Relaxed surfaces of Mg3Ba2Cs2C6O18 (R-3)

Miller indices refer to the conventional cell with roughly a = 5.0 Å, c = 56.2 Å. A slab's termination, or an adsorbate's site, needn't be the most stable one. Unless it was free, the lattice is the bulk crystal's, which may come from another functional.

A (0001) slab (2 Ba, 6 C, 2 Cs, 3 Mg and 18 O atoms), relaxed in r2SCAN+rVV10:
31
Lattice="5.0538 0 0 -2.5269 4.3768 0 0 0 32.6405" pbc="T T F"
Cs 0 0 8.147
O 2.536 0.176 9.576
C 2.527 1.459 9.618
O 1.411 2.093 9.576
O 3.634 2.108 9.576
Mg 0 2.918 10.82
C 0 0 12.016
O -0.032 1.283 12.056
O 1.432 3.708 12.056
O -1.4 3.763 12.056
Ba 2.527 1.459 13.527
C 0 0 15.15
O -0.262 1.259 15.113
O 1.568 3.521 15.113
O -1.306 3.974 15.113
Mg 0 2.918 16.32
O 2.789 0.2 17.528
C 2.527 1.459 17.491
O 1.306 1.861 17.528
O 3.486 2.315 17.528
Ba 0 0 19.113
O 2.559 0.176 20.584
C 2.527 1.459 20.624
O 1.4 2.072 20.584
O 3.622 2.128 20.584
Mg 0 2.918 21.82
C 0 0 23.023
O -0.009 1.283 23.064
O -1.411 3.743 23.064
O 1.42 3.727 23.064
Cs 2.527 1.459 24.493

A (0001) slab (4 Ba, 12 C, 4 Cs, 6 Mg and 36 O atoms), relaxed in r2SCAN+rVV10 with the first 32 atoms held:
62
Lattice="5.0538 0 0 -2.5269 4.3768 0 0 0 51.2156" pbc="T T F"
Mg 0 2.918 16.32
O 2.812 0.212 17.523
C 2.527 1.459 17.488
O 1.304 1.835 17.523
O 3.464 2.329 17.523
Ba 0 0 19.12
O 2.559 0.183 20.594
C 2.527 1.459 20.633
O 1.406 2.069 20.594
O 3.616 2.124 20.594
Mg 0 2.918 21.826
C 0 0 23.031
O -0.007 1.276 23.069
O -1.418 3.744 23.069
O 1.425 3.733 23.069
Cs 2.527 1.459 24.451
Cs 0 2.918 26.765
O 1.102 0.644 28.146
O 3.945 0.632 28.146
O 2.534 3.1 28.146
C 0 0 28.185
Mg 2.527 1.459 29.389
O -1.089 2.252 30.622
O 1.121 2.308 30.622
C 0 2.918 30.582
O -0.032 4.193 30.622
Ba 0 0 32.096
O -0.937 2.047 33.693
O 1.222 2.541 33.693
C 0 2.918 33.728
O -0.285 4.165 33.693
Mg 2.527 1.459 34.895
Cs 0 0 8.147
O 2.536 0.176 9.576
C 2.527 1.459 9.618
O 1.411 2.093 9.576
O 3.634 2.108 9.576
Mg 0 2.918 10.82
C 0 0 12.016
O -0.032 1.283 12.056
O 1.432 3.708 12.056
O -1.4 3.763 12.056
Ba 2.527 1.459 13.527
C 0 0 15.15
O -0.262 1.259 15.113
O 1.568 3.521 15.113
O -1.306 3.974 15.113
C 0 0 36.066
O 3.833 0.402 36.103
O 0.959 0.856 36.103
O 2.789 3.118 36.103
Ba 0 2.918 37.688
C 0 0 39.199
O 3.927 0.613 39.159
O 1.095 0.669 39.159
O 2.559 3.094 39.159
Mg 2.527 1.459 40.395
O -1.107 2.269 41.639
O 1.116 2.284 41.639
C 0 2.918 41.598
O -0.009 4.201 41.639
Cs 0 0 43.068
